Relaxed structures from a DFT study of an adlayer of Al(CH3) on Ru(0001)

They can include metastable forms and reference structures, such as a clean host or a free molecule. Learned potentials proposed many of the starting structures, and made any amorphous part.

A slab (AlCH3Ru64), relaxed in rev-vdW-DF2 with the first 32 atoms held:
69
Lattice="10.8425 0 0 -5.4212 9.3898 0 0 0 25" pbc="T T F"
Ru 0 1.565 6
Ru 2.711 1.565 6
Ru 5.421 1.565 6
Ru 8.132 1.565 6
Ru -1.355 3.912 6
Ru 1.355 3.912 6
Ru 4.066 3.912 6
Ru 6.777 3.912 6
Ru -2.711 6.26 6
Ru 0 6.26 6
Ru 2.711 6.26 6
Ru 5.421 6.26 6
Ru -4.066 8.607 6
Ru -1.355 8.607 6
Ru 1.355 8.607 6
Ru 4.066 8.607 6
Ru 1.355 0.783 8.138
Ru 4.066 0.783 8.138
Ru 6.777 0.783 8.138
Ru 9.487 0.783 8.138
Ru 0 3.13 8.138
Ru 2.711 3.13 8.138
Ru 5.421 3.13 8.138
Ru 8.132 3.13 8.138
Ru -1.355 5.477 8.138
Ru 1.355 5.477 8.138
Ru 4.066 5.477 8.138
Ru 6.777 5.477 8.138
Ru -2.711 7.825 8.138
Ru 0 7.825 8.138
Ru 2.711 7.825 8.138
Ru 5.421 7.825 8.138
Ru 0.003 1.565 10.255
Ru 2.716 1.562 10.281
Ru 5.43 1.568 10.256
Ru 8.139 1.563 10.271
Ru -1.355 3.912 10.279
Ru 1.356 3.91 10.255
Ru 4.078 3.909 10.257
Ru 6.788 3.912 10.278
Ru -2.704 6.25 10.278
Ru 0.006 6.255 10.271
Ru 2.716 6.256 10.27
Ru 5.428 6.256 10.269
Ru -4.057 8.599 10.257
Ru -1.354 8.598 10.256
Ru 1.361 8.604 10.268
Ru 4.072 8.605 10.27
Ru 1.315 0.758 12.349
Ru 4.112 0.756 12.347
Ru 6.77 0.781 12.332
Ru 9.498 0.783 12.333
Ru 0.007 3.126 12.338
Ru 5.422 3.126 12.338
Ru 8.134 3.123 12.337
Ru 2.712 3.178 12.349
Ru -1.348 5.479 12.337
Ru 1.36 5.468 12.333
Ru 4.066 5.47 12.332
Ru 6.776 5.478 12.336
Ru -2.707 7.826 12.338
Ru -0.002 7.831 12.332
Ru 2.711 7.825 12.329
Ru 5.428 7.829 12.332
Al 2.72 1.56 14.343
C 2.721 1.562 16.297
H 2.226 0.658 16.683
H 3.753 1.585 16.681
H 2.187 2.444 16.681

A slab (AlCH3Ru64), relaxed in rev-vdW-DF2 with the first 32 atoms held:
69
Lattice="10.8425 0 0 -5.4212 9.3898 0 0 0 25" pbc="T T F"
Ru 0 1.565 6
Ru 2.711 1.565 6
Ru 5.421 1.565 6
Ru 8.132 1.565 6
Ru -1.355 3.912 6
Ru 1.355 3.912 6
Ru 4.066 3.912 6
Ru 6.777 3.912 6
Ru -2.711 6.26 6
Ru 0 6.26 6
Ru 2.711 6.26 6
Ru 5.421 6.26 6
Ru -4.066 8.607 6
Ru -1.355 8.607 6
Ru 1.355 8.607 6
Ru 4.066 8.607 6
Ru 1.355 0.783 8.138
Ru 4.066 0.783 8.138
Ru 6.777 0.783 8.138
Ru 9.487 0.783 8.138
Ru 0 3.13 8.138
Ru 2.711 3.13 8.138
Ru 5.421 3.13 8.138
Ru 8.132 3.13 8.138
Ru -1.355 5.477 8.138
Ru 1.355 5.477 8.138
Ru 4.066 5.477 8.138
Ru 6.777 5.477 8.138
Ru -2.711 7.825 8.138
Ru 0 7.825 8.138
Ru 2.711 7.825 8.138
Ru 5.421 7.825 8.138
Ru 2.71 1.565 10.249
Ru 0.007 1.563 10.276
Ru 5.427 1.561 10.263
Ru 8.144 1.565 10.25
Ru -1.347 3.907 10.273
Ru 1.36 3.907 10.276
Ru 4.071 3.911 10.27
Ru 6.783 3.91 10.27
Ru 0.006 6.25 10.25
Ru -2.705 6.255 10.27
Ru 2.718 6.253 10.27
Ru 5.426 6.257 10.27
Ru -4.063 8.604 10.27
Ru -1.349 8.604 10.263
Ru 1.359 8.605 10.263
Ru 4.076 8.605 10.27
Ru 1.361 0.775 12.332
Ru 4.042 0.796 12.348
Ru 6.807 0.794 12.348
Ru 9.485 0.776 12.332
Ru 0.003 3.128 12.335
Ru 2.72 3.129 12.332
Ru 5.422 3.12 12.338
Ru 8.131 3.129 12.332
Ru -1.355 5.478 12.332
Ru 1.36 5.482 12.332
Ru 4.066 5.476 12.333
Ru 6.779 5.476 12.331
Ru -2.702 7.829 12.338
Ru 0.005 7.792 12.348
Ru 2.708 7.827 12.337
Ru 5.422 7.825 12.333
Al 0.002 9.388 14.367
C 0.001 9.388 16.322
H 4.943 0.91 16.708
H -0.549 8.517 16.709
H 1.03 9.347 16.709

A slab (AlCH3Ru64), relaxed in rev-vdW-DF2 with the first 32 atoms held:
69
Lattice="10.8425 0 0 -5.4212 9.3898 0 0 0 25" pbc="T T F"
Ru 0 1.565 6
Ru 2.711 1.565 6
Ru 5.421 1.565 6
Ru 8.132 1.565 6
Ru -1.355 3.912 6
Ru 1.355 3.912 6
Ru 4.066 3.912 6
Ru 6.777 3.912 6
Ru -2.711 6.26 6
Ru 0 6.26 6
Ru 2.711 6.26 6
Ru 5.421 6.26 6
Ru -4.066 8.607 6
Ru -1.355 8.607 6
Ru 1.355 8.607 6
Ru 4.066 8.607 6
Ru 1.355 0.783 8.138
Ru 4.066 0.783 8.138
Ru 6.777 0.783 8.138
Ru 9.487 0.783 8.138
Ru 0 3.13 8.138
Ru 2.711 3.13 8.138
Ru 5.421 3.13 8.138
Ru 8.132 3.13 8.138
Ru -1.355 5.477 8.138
Ru 1.355 5.477 8.138
Ru 4.066 5.477 8.138
Ru 6.777 5.477 8.138
Ru -2.711 7.825 8.138
Ru 0 7.825 8.138
Ru 2.711 7.825 8.138
Ru 5.421 7.825 8.138
Ru 0.012 1.564 10.278
Ru 2.711 1.565 10.279
Ru 5.422 1.562 10.255
Ru 8.144 1.561 10.257
Ru -1.348 3.908 10.269
Ru 1.362 3.903 10.278
Ru 4.072 3.907 10.271
Ru 6.782 3.909 10.27
Ru -2.705 6.257 10.27
Ru 0.009 6.252 10.257
Ru 2.712 6.251 10.256
Ru 5.427 6.257 10.268
Ru -4.059 8.605 10.271
Ru -1.352 8.608 10.255
Ru 1.36 8.604 10.282
Ru 4.075 8.611 10.256
Ru 1.358 0.775 12.337
Ru 4.073 0.778 12.338
Ru 6.778 0.83 12.349
Ru 9.488 0.778 12.338
Ru -0.001 3.13 12.336
Ru 2.718 3.131 12.337
Ru 5.426 3.12 12.333
Ru 8.132 3.122 12.332
Ru -1.349 5.481 12.332
Ru 1.359 5.479 12.338
Ru 4.064 5.483 12.332
Ru 6.777 5.477 12.329
Ru -2.7 7.826 12.333
Ru -0.04 7.8 12.349
Ru 2.757 7.799 12.348
Ru 5.415 7.824 12.332
Al 1.363 8.601 14.344
C 1.358 8.601 16.3
H 7.392 0.038 16.688
H 1.767 7.655 16.686
H 0.333 8.719 16.683

A slab (Al3C3H9Ru64), relaxed in rev-vdW-DF2 with the first 32 atoms held:
79
Lattice="10.8425 0 0 -5.4212 9.3898 0 0 0 25" pbc="T T F"
Ru 0 1.565 6
Ru 2.711 1.565 6
Ru 5.421 1.565 6
Ru 8.132 1.565 6
Ru -1.355 3.912 6
Ru 1.355 3.912 6
Ru 4.066 3.912 6
Ru 6.777 3.912 6
Ru -2.711 6.26 6
Ru 0 6.26 6
Ru 2.711 6.26 6
Ru 5.421 6.26 6
Ru -4.066 8.607 6
Ru -1.355 8.607 6
Ru 1.355 8.607 6
Ru 4.066 8.607 6
Ru 1.355 0.783 8.138
Ru 4.066 0.783 8.138
Ru 6.777 0.783 8.138
Ru 9.487 0.783 8.138
Ru 0 3.13 8.138
Ru 2.711 3.13 8.138
Ru 5.421 3.13 8.138
Ru 8.132 3.13 8.138
Ru -1.355 5.477 8.138
Ru 1.355 5.477 8.138
Ru 4.066 5.477 8.138
Ru 6.777 5.477 8.138
Ru -2.711 7.825 8.138
Ru 0 7.825 8.138
Ru 2.711 7.825 8.138
Ru 5.421 7.825 8.138
Ru 8.144 1.558 10.249
Ru 0.006 1.561 10.265
Ru 2.712 1.566 10.28
Ru 5.423 1.562 10.253
Ru -1.348 3.904 10.266
Ru 1.364 3.913 10.266
Ru 4.074 3.908 10.275
Ru 6.78 3.912 10.253
Ru -2.71 6.261 10.256
Ru 0.012 6.253 10.252
Ru 2.714 6.251 10.265
Ru 5.421 6.258 10.28
Ru -4.061 8.604 10.251
Ru -1.356 8.606 10.256
Ru 1.366 8.605 10.266
Ru 4.073 8.604 10.265
Ru 1.36 0.781 12.331
Ru 4.07 0.789 12.337
Ru 6.783 0.844 12.346
Ru 9.491 0.78 12.336
Ru 0.052 3.097 12.347
Ru 2.706 3.131 12.336
Ru 5.439 3.12 12.337
Ru 8.082 3.093 12.346
Ru 1.379 5.464 12.345
Ru 4.063 5.481 12.336
Ru 6.773 5.471 12.337
Ru -2.731 7.837 12.335
Ru 2.765 7.796 12.347
Ru 5.425 7.821 12.331
Ru -1.357 5.484 12.394
Ru -0.007 7.824 12.393
Al -1.359 3.901 14.347
Al 1.367 8.612 14.346
Al -1.35 7.041 14.388
C -1.376 3.591 16.285
C -1.636 7.213 16.326
C 1.636 8.775 16.285
H -1.399 2.508 16.481
H 2.597 9.276 16.478
H -2.602 6.763 16.603
H -1.664 8.277 16.609
H -2.26 4.046 16.756
H -0.477 4.006 16.767
H 1.659 7.789 16.772
H 0.836 9.371 16.751
H -0.848 6.721 16.916

A slab (Al3C3H9Ru64), relaxed in rev-vdW-DF2 with the first 32 atoms held:
79
Lattice="10.8425 0 0 -5.4212 9.3898 0 0 0 25" pbc="T T F"
Ru 0 1.565 6
Ru 2.711 1.565 6
Ru 5.421 1.565 6
Ru 8.132 1.565 6
Ru -1.355 3.912 6
Ru 1.355 3.912 6
Ru 4.066 3.912 6
Ru 6.777 3.912 6
Ru -2.711 6.26 6
Ru 0 6.26 6
Ru 2.711 6.26 6
Ru 5.421 6.26 6
Ru -4.066 8.607 6
Ru -1.355 8.607 6
Ru 1.355 8.607 6
Ru 4.066 8.607 6
Ru 1.355 0.783 8.138
Ru 4.066 0.783 8.138
Ru 6.777 0.783 8.138
Ru 9.487 0.783 8.138
Ru 0 3.13 8.138
Ru 2.711 3.13 8.138
Ru 5.421 3.13 8.138
Ru 8.132 3.13 8.138
Ru -1.355 5.477 8.138
Ru 1.355 5.477 8.138
Ru 4.066 5.477 8.138
Ru 6.777 5.477 8.138
Ru -2.711 7.825 8.138
Ru 0 7.825 8.138
Ru 2.711 7.825 8.138
Ru 5.421 7.825 8.138
Ru 0.007 1.568 10.284
Ru 2.713 1.564 10.272
Ru 5.428 1.562 10.257
Ru 8.142 1.564 10.274
Ru -1.343 3.905 10.285
Ru 1.356 3.905 10.284
Ru 4.064 3.904 10.252
Ru 6.792 3.905 10.251
Ru 2.709 6.249 10.251
Ru -2.696 6.25 10.251
Ru 0.006 6.251 10.273
Ru 5.426 6.257 10.263
Ru -4.059 8.613 10.253
Ru -1.349 8.604 10.257
Ru 1.361 8.604 10.259
Ru 4.074 8.614 10.251
Ru 1.356 0.77 12.342
Ru 9.495 0.765 12.34
Ru 0.006 3.127 12.34
Ru 2.722 3.136 12.342
Ru 8.129 3.137 12.341
Ru 5.428 3.192 12.318
Ru -1.363 5.476 12.341
Ru 1.374 5.48 12.34
Ru 4.062 5.472 12.325
Ru 6.784 5.473 12.322
Ru -2.76 7.787 12.319
Ru 2.771 7.791 12.318
Ru 5.424 7.831 12.325
Ru 4.043 0.797 12.408
Ru 6.806 0.796 12.409
Ru 0.001 7.792 12.409
Al 5.421 1.786 14.376
Al -1.551 8.506 14.376
Al 1.553 8.487 14.373
C 5.425 2.199 16.3
C -1.901 8.304 16.302
C 1.897 8.282 16.299
H 5.995 3.129 16.453
H 2.332 7.284 16.472
H -2.99 8.334 16.462
H 2.627 9.035 16.633
H 4.396 2.365 16.655
H -1.53 7.33 16.655
H 5.884 1.411 16.913
H 0.992 8.373 16.916
H -1.442 9.095 16.912

A slab (Al3C3H9Ru64), relaxed in rev-vdW-DF2 with the first 32 atoms held:
79
Lattice="10.8425 0 0 -5.4212 9.3898 0 0 0 25" pbc="T T F"
Ru 0 1.565 6
Ru 2.711 1.565 6
Ru 5.421 1.565 6
Ru 8.132 1.565 6
Ru -1.355 3.912 6
Ru 1.355 3.912 6
Ru 4.066 3.912 6
Ru 6.777 3.912 6
Ru -2.711 6.26 6
Ru 0 6.26 6
Ru 2.711 6.26 6
Ru 5.421 6.26 6
Ru -4.066 8.607 6
Ru -1.355 8.607 6
Ru 1.355 8.607 6
Ru 4.066 8.607 6
Ru 1.355 0.783 8.138
Ru 4.066 0.783 8.138
Ru 6.777 0.783 8.138
Ru 9.487 0.783 8.138
Ru 0 3.13 8.138
Ru 2.711 3.13 8.138
Ru 5.421 3.13 8.138
Ru 8.132 3.13 8.138
Ru -1.355 5.477 8.138
Ru 1.355 5.477 8.138
Ru 4.066 5.477 8.138
Ru 6.777 5.477 8.138
Ru -2.711 7.825 8.138
Ru 0 7.825 8.138
Ru 2.711 7.825 8.138
Ru 5.421 7.825 8.138
Ru -2.712 6.251 10.23
Ru 0 1.558 10.252
Ru 2.722 1.565 10.257
Ru 5.429 1.565 10.253
Ru 8.138 1.567 10.26
Ru -1.357 3.909 10.263
Ru 1.367 3.911 10.256
Ru 4.075 3.911 10.283
Ru 6.779 3.909 10.281
Ru 0.007 6.248 10.26
Ru 2.72 6.257 10.252
Ru 5.427 6.252 10.283
Ru -4.065 8.598 10.264
Ru -1.355 8.61 10.259
Ru 1.366 8.606 10.269
Ru 4.077 8.598 10.26
Ru 9.43 0.741 12.341
Ru 4.097 0.785 12.342
Ru 6.785 0.78 12.328
Ru 2.724 3.134 12.349
Ru 5.416 3.119 12.334
Ru 8.129 3.125 12.343
Ru -1.372 5.507 12.338
Ru 1.381 5.494 12.341
Ru 4.057 5.472 12.333
Ru 6.786 5.476 12.332
Ru -2.686 7.792 12.337
Ru -0.005 7.816 12.335
Ru 2.716 7.831 12.328
Ru 5.418 7.817 12.345
Ru 1.369 0.769 12.392
Ru -0.002 3.146 12.394
Al -0.009 1.555 14.358
Al -0.002 4.698 14.372
Al -2.715 9.387 14.371
C -0.321 1.382 16.294
C -0.001 4.995 16.311
C -2.454 9.241 16.311
H 0.053 6.076 16.516
H -1.53 8.679 16.517
H 10.448 0.317 16.566
H 9.571 1.867 16.566
H 3.061 0.845 16.775
H 0.862 4.512 16.793
H -0.919 4.603 16.775
H -3.294 8.716 16.791
H 0.481 1.834 16.897

A slab (Al3C3H9Ru64), relaxed in rev-vdW-DF2 with the first 32 atoms held:
79
Lattice="10.8425 0 0 -5.4212 9.3898 0 0 0 25" pbc="T T F"
Ru 0 1.565 6
Ru 2.711 1.565 6
Ru 5.421 1.565 6
Ru 8.132 1.565 6
Ru -1.355 3.912 6
Ru 1.355 3.912 6
Ru 4.066 3.912 6
Ru 6.777 3.912 6
Ru -2.711 6.26 6
Ru 0 6.26 6
Ru 2.711 6.26 6
Ru 5.421 6.26 6
Ru -4.066 8.607 6
Ru -1.355 8.607 6
Ru 1.355 8.607 6
Ru 4.066 8.607 6
Ru 1.355 0.783 8.138
Ru 4.066 0.783 8.138
Ru 6.777 0.783 8.138
Ru 9.487 0.783 8.138
Ru 0 3.13 8.138
Ru 2.711 3.13 8.138
Ru 5.421 3.13 8.138
Ru 8.132 3.13 8.138
Ru -1.355 5.477 8.138
Ru 1.355 5.477 8.138
Ru 4.066 5.477 8.138
Ru 6.777 5.477 8.138
Ru -2.711 7.825 8.138
Ru 0 7.825 8.138
Ru 2.711 7.825 8.138
Ru 5.421 7.825 8.138
Ru -1.357 8.598 10.23
Ru 0.011 1.556 10.26
Ru 2.712 1.555 10.264
Ru 5.422 1.567 10.259
Ru 8.142 1.564 10.269
Ru -1.349 3.914 10.26
Ru 1.355 3.906 10.252
Ru 4.078 3.912 10.257
Ru 6.785 3.913 10.253
Ru -2.709 6.256 10.281
Ru -0.002 6.256 10.262
Ru 2.722 6.258 10.255
Ru 5.431 6.258 10.283
Ru -4.06 8.599 10.283
Ru 1.362 8.596 10.259
Ru 4.076 8.605 10.252
Ru 4.09 0.75 12.337
Ru 1.352 0.775 12.345
Ru 6.771 0.774 12.335
Ru 9.493 0.788 12.328
Ru -0.058 3.089 12.341
Ru 5.452 3.132 12.342
Ru 8.14 3.127 12.329
Ru -1.359 5.473 12.343
Ru 4.079 5.481 12.349
Ru 6.771 5.466 12.335
Ru -2.701 7.823 12.332
Ru 2.737 7.841 12.341
Ru 5.412 7.819 12.333
Ru -0.016 7.855 12.338
Ru 2.724 3.116 12.392
Ru 1.353 5.493 12.394
Al 4.06 2.345 14.372
Al 1.345 3.902 14.358
Al 1.354 7.046 14.372
C 4.31 2.19 16.312
C 1.026 3.73 16.293
C 1.364 7.341 16.312
H 5.252 1.66 16.52
H 1.374 8.422 16.518
H 0.959 2.665 16.567
H 0.071 4.208 16.558
H 3.486 1.628 16.776
H 4.362 3.181 16.789
H 0.472 6.906 16.789
H 2.256 6.896 16.779
H 1.821 4.191 16.898

A slab (Al4C4H12Ru64), relaxed in rev-vdW-DF2 with the first 32 atoms held:
84
Lattice="10.8425 0 0 -5.4212 9.3898 0 0 0 25" pbc="T T F"
Ru 0 1.565 6
Ru 2.711 1.565 6
Ru 5.421 1.565 6
Ru 8.132 1.565 6
Ru -1.355 3.912 6
Ru 1.355 3.912 6
Ru 4.066 3.912 6
Ru 6.777 3.912 6
Ru -2.711 6.26 6
Ru 0 6.26 6
Ru 2.711 6.26 6
Ru 5.421 6.26 6
Ru -4.066 8.607 6
Ru -1.355 8.607 6
Ru 1.355 8.607 6
Ru 4.066 8.607 6
Ru 1.355 0.783 8.138
Ru 4.066 0.783 8.138
Ru 6.777 0.783 8.138
Ru 9.487 0.783 8.138
Ru 0 3.13 8.138
Ru 2.711 3.13 8.138
Ru 5.421 3.13 8.138
Ru 8.132 3.13 8.138
Ru -1.355 5.477 8.138
Ru 1.355 5.477 8.138
Ru 4.066 5.477 8.138
Ru 6.777 5.477 8.138
Ru -2.711 7.825 8.138
Ru 0 7.825 8.138
Ru 2.711 7.825 8.138
Ru 5.421 7.825 8.138
Ru -0.001 1.557 10.253
Ru 2.722 1.561 10.253
Ru 5.427 1.561 10.251
Ru 8.138 1.562 10.266
Ru -1.359 3.904 10.258
Ru 1.365 3.912 10.251
Ru 4.075 3.91 10.28
Ru 6.784 3.905 10.265
Ru -2.712 6.252 10.253
Ru 0.012 6.256 10.253
Ru 2.716 6.256 10.251
Ru 5.427 6.257 10.266
Ru -4.069 8.599 10.258
Ru -1.346 8.607 10.251
Ru 1.364 8.605 10.28
Ru 4.074 8.6 10.265
Ru 9.434 0.744 12.341
Ru 4.093 0.792 12.332
Ru 6.778 0.778 12.33
Ru 2.723 3.132 12.341
Ru 5.421 3.127 12.33
Ru 8.119 3.116 12.344
Ru 6.723 5.438 12.341
Ru 1.383 5.487 12.332
Ru 4.068 5.473 12.329
Ru 0.012 7.827 12.341
Ru 2.711 7.822 12.33
Ru 5.408 7.811 12.344
Ru 1.371 0.775 12.382
Ru 0.005 3.142 12.384
Ru -1.339 5.47 12.382
Ru -2.706 7.837 12.383
Al 2.718 0.003 14.38
Al -0.01 1.554 14.354
Al 0.008 4.698 14.38
Al -2.721 6.25 14.354
C 3.056 0.197 16.31
C -0.351 1.361 16.285
C 0.347 4.892 16.309
C -3.061 6.056 16.285
H 10.421 0.293 16.544
H 9.53 1.834 16.542
H 7.709 4.988 16.544
H 6.821 6.531 16.542
H 3.126 1.265 16.57
H 1.307 4.419 16.568
H 0.416 5.96 16.569
H -1.406 9.113 16.569
H 0.435 1.816 16.905
H -0.44 4.437 16.927
H -2.274 6.509 16.905
H -3.154 9.131 16.927

A slab (Al4C4H12Ru64), relaxed in rev-vdW-DF2 with the first 32 atoms held:
84
Lattice="10.8425 0 0 -5.4212 9.3898 0 0 0 25" pbc="T T F"
Ru 0 1.565 6
Ru 2.711 1.565 6
Ru 5.421 1.565 6
Ru 8.132 1.565 6
Ru -1.355 3.912 6
Ru 1.355 3.912 6
Ru 4.066 3.912 6
Ru 6.777 3.912 6
Ru -2.711 6.26 6
Ru 0 6.26 6
Ru 2.711 6.26 6
Ru 5.421 6.26 6
Ru -4.066 8.607 6
Ru -1.355 8.607 6
Ru 1.355 8.607 6
Ru 4.066 8.607 6
Ru 1.355 0.783 8.138
Ru 4.066 0.783 8.138
Ru 6.777 0.783 8.138
Ru 9.487 0.783 8.138
Ru 0 3.13 8.138
Ru 2.711 3.13 8.138
Ru 5.421 3.13 8.138
Ru 8.132 3.13 8.138
Ru -1.355 5.477 8.138
Ru 1.355 5.477 8.138
Ru 4.066 5.477 8.138
Ru 6.777 5.477 8.138
Ru -2.711 7.825 8.138
Ru 0 7.825 8.138
Ru 2.711 7.825 8.138
Ru 5.421 7.825 8.138
Ru 0.01 1.562 10.264
Ru 2.714 1.562 10.263
Ru 5.429 1.561 10.252
Ru 8.136 1.558 10.25
Ru -1.345 3.914 10.264
Ru 1.362 3.908 10.274
Ru 4.071 3.911 10.264
Ru 6.782 3.906 10.265
Ru -2.698 6.253 10.25
Ru 0.003 6.25 10.264
Ru 2.718 6.253 10.264
Ru 5.422 6.253 10.252
Ru -4.06 8.611 10.252
Ru -1.347 8.606 10.265
Ru 1.363 8.607 10.25
Ru 4.07 8.605 10.265
Ru 1.361 0.802 12.342
Ru 4.074 0.839 12.346
Ru 6.782 0.78 12.332
Ru 9.484 0.839 12.345
Ru -0.007 3.122 12.335
Ru 2.726 3.121 12.335
Ru 5.377 3.095 12.347
Ru 8.186 3.092 12.34
Ru -1.33 5.463 12.344
Ru 1.358 5.487 12.335
Ru 4.051 5.463 12.342
Ru 0.059 7.797 12.341
Ru 2.66 7.799 12.344
Ru 6.778 5.48 12.384
Ru -2.712 7.822 12.384
Ru 5.432 7.819 12.382
Al 6.791 3.9 14.343
Al -1.34 8.607 14.343
Al 4.068 8.604 14.343
Al -4.059 7.039 14.392
C 6.795 3.496 16.265
C -0.996 8.822 16.265
C 3.713 8.806 16.264
H 5.349 0.016 16.397
H 6.84 2.404 16.399
C -4.058 7.039 16.369
H 2.744 9.312 16.396
H 9.909 0.023 16.757
H 5.883 3.864 16.759
H 7.665 3.94 16.773
H -3.155 6.547 16.763
H 5.908 6.503 16.765
H 3.663 7.831 16.774
H -0.863 7.851 16.766
H -4.082 8.066 16.764
H -1.815 9.359 16.766

A slab (Al4C4H12Ru64), relaxed in rev-vdW-DF2 with the first 32 atoms held:
84
Lattice="10.8425 0 0 -5.4212 9.3898 0 0 0 25" pbc="T T F"
Ru 0 1.565 6
Ru 2.711 1.565 6
Ru 5.421 1.565 6
Ru 8.132 1.565 6
Ru -1.355 3.912 6
Ru 1.355 3.912 6
Ru 4.066 3.912 6
Ru 6.777 3.912 6
Ru -2.711 6.26 6
Ru 0 6.26 6
Ru 2.711 6.26 6
Ru 5.421 6.26 6
Ru -4.066 8.607 6
Ru -1.355 8.607 6
Ru 1.355 8.607 6
Ru 4.066 8.607 6
Ru 1.355 0.783 8.138
Ru 4.066 0.783 8.138
Ru 6.777 0.783 8.138
Ru 9.487 0.783 8.138
Ru 0 3.13 8.138
Ru 2.711 3.13 8.138
Ru 5.421 3.13 8.138
Ru 8.132 3.13 8.138
Ru -1.355 5.477 8.138
Ru 1.355 5.477 8.138
Ru 4.066 5.477 8.138
Ru 6.777 5.477 8.138
Ru -2.711 7.825 8.138
Ru 0 7.825 8.138
Ru 2.711 7.825 8.138
Ru 5.421 7.825 8.138
Ru 8.145 1.558 10.248
Ru -4.063 8.599 10.23
Ru 0.007 1.558 10.267
Ru 2.71 1.567 10.271
Ru 5.426 1.563 10.254
Ru -1.355 3.908 10.253
Ru 1.368 3.913 10.267
Ru 4.077 3.912 10.255
Ru 6.783 3.913 10.259
Ru -2.71 6.258 10.261
Ru 0.012 6.251 10.252
Ru 2.714 6.25 10.266
Ru 5.422 6.257 10.28
Ru -1.355 8.603 10.255
Ru 1.365 8.606 10.266
Ru 4.074 8.606 10.268
Ru 1.378 0.744 12.34
Ru 4.064 0.792 12.34
Ru 6.787 0.845 12.346
Ru 9.484 0.772 12.345
Ru 2.748 3.136 12.346
Ru 5.43 3.116 12.332
Ru 8.075 3.09 12.34
Ru 4.057 5.477 12.335
Ru 6.774 5.472 12.337
Ru -2.729 7.846 12.331
Ru 2.76 7.797 12.34
Ru 5.424 7.827 12.328
Ru 0.013 3.116 12.39
Ru -1.362 5.49 12.387
Ru 1.383 5.475 12.354
Ru -0.006 7.822 12.39
Al 1.373 8.605 14.344
Al 1.351 2.336 14.369
Al -1.371 3.906 14.356
Al -1.358 7.045 14.381
C 1.605 2.179 16.309
C -1.693 3.681 16.286
C -1.648 7.272 16.316
C 1.646 8.769 16.283
H 2.517 1.596 16.514
H 9.061 2.609 16.524
H 2.623 9.241 16.473
H 8.205 4.17 16.568
H -2.622 6.844 16.601
H -1.66 8.344 16.568
H 6.288 0.002 16.747
H 0.755 1.668 16.786
H 1.719 3.168 16.78
H 1.64 7.785 16.777
H -0.889 4.104 16.908
H -0.869 6.786 16.923

A slab (Al4C4H12Ru64), relaxed in rev-vdW-DF2 with the first 32 atoms held:
84
Lattice="10.8425 0 0 -5.4212 9.3898 0 0 0 25" pbc="T T F"
Ru 0 1.565 6
Ru 2.711 1.565 6
Ru 5.421 1.565 6
Ru 8.132 1.565 6
Ru -1.355 3.912 6
Ru 1.355 3.912 6
Ru 4.066 3.912 6
Ru 6.777 3.912 6
Ru -2.711 6.26 6
Ru 0 6.26 6
Ru 2.711 6.26 6
Ru 5.421 6.26 6
Ru -4.066 8.607 6
Ru -1.355 8.607 6
Ru 1.355 8.607 6
Ru 4.066 8.607 6
Ru 1.355 0.783 8.138
Ru 4.066 0.783 8.138
Ru 6.777 0.783 8.138
Ru 9.487 0.783 8.138
Ru 0 3.13 8.138
Ru 2.711 3.13 8.138
Ru 5.421 3.13 8.138
Ru 8.132 3.13 8.138
Ru -1.355 5.477 8.138
Ru 1.355 5.477 8.138
Ru 4.066 5.477 8.138
Ru 6.777 5.477 8.138
Ru -2.711 7.825 8.138
Ru 0 7.825 8.138
Ru 2.711 7.825 8.138
Ru 5.421 7.825 8.138
Ru 5.427 1.564 10.245
Ru 4.063 3.907 10.245
Ru 6.793 3.907 10.244
Ru -2.701 6.26 10.224
Ru 2.715 6.26 10.225
Ru 0.007 1.559 10.287
Ru 2.712 1.558 10.273
Ru 8.143 1.561 10.273
Ru -1.339 3.903 10.276
Ru 1.35 3.901 10.274
Ru 0.006 6.259 10.291
Ru 5.428 6.257 10.262
Ru -4.058 8.614 10.266
Ru -1.343 8.598 10.271
Ru 1.356 8.598 10.272
Ru 4.073 8.614 10.264
Ru 1.357 0.769 12.346
Ru 9.494 0.764 12.344
Ru 0.008 3.131 12.346
Ru 2.719 3.136 12.334
Ru 8.13 3.138 12.334
Ru 5.429 3.204 12.304
Ru -1.421 5.439 12.344
Ru 1.431 5.442 12.339
Ru 4.054 5.472 12.318
Ru 6.794 5.474 12.317
Ru -2.759 7.784 12.328
Ru 2.775 7.785 12.328
Ru 5.425 7.82 12.329
Ru 4.058 0.81 12.396
Ru 6.792 0.811 12.397
Ru 0.001 7.8 12.527
Al 5.423 1.83 14.364
Al 0.005 5.974 14.372
Al -1.667 8.699 14.392
Al 1.668 8.693 14.389
C 5.418 2.244 16.289
C 0.016 5.515 16.281
C -2.095 8.611 16.314
C 2.096 8.599 16.311
H -0.02 4.418 16.373
H 4.517 2.832 16.527
H 6.3 2.859 16.526
H -2.752 7.748 16.504
H 2.757 7.738 16.497
H 2.783 0.134 16.605
H 8.057 0.123 16.606
H -0.853 5.934 16.81
H 0.93 5.872 16.779
H 5.432 1.356 16.934
H -1.208 8.519 16.958
H 1.21 8.499 16.955
